Relaxed crystal structures

Fe2CoGe (P4/mmm), relaxed in r2SCAN:
{"group": "P4/mmm", "cell": {"a": 3.607, "c": 3.755}, "sites": [["Ge", "1a", 0, 0, 0], ["Co", "1c", 0.5, 0.5, 0], ["Fe", "2e", 0, 0.5, 0.5]]}

LiFe2Ge (Pmmn), relaxed in r2SCAN:
{"group": "Pmmn", "origin": 2, "cell": {"a": 4.153, "b": 5.228, "c": 4.603}, "sites": [["Li", "2a", 0.25, 0.25, 0.1523], ["Fe", "4e", 0.25, 0.0063, 0.6514], ["Ge", "2b", 0.25, 0.75, 0.174]]}

Fe3Ge (P63/mmc), relaxed in r2SCAN:
{"group": "P6_3/mmc", "cell": {"a": 5.181, "c": 8.452}, "sites": [["Ge", "2a", 0, 0, 0], ["Ge", "2c", "1/3", "2/3", 0.25], ["Fe", "6g", 0.5, 0, 0], ["Fe", "6h", 0.8267, 0.6534, 0.25]]}
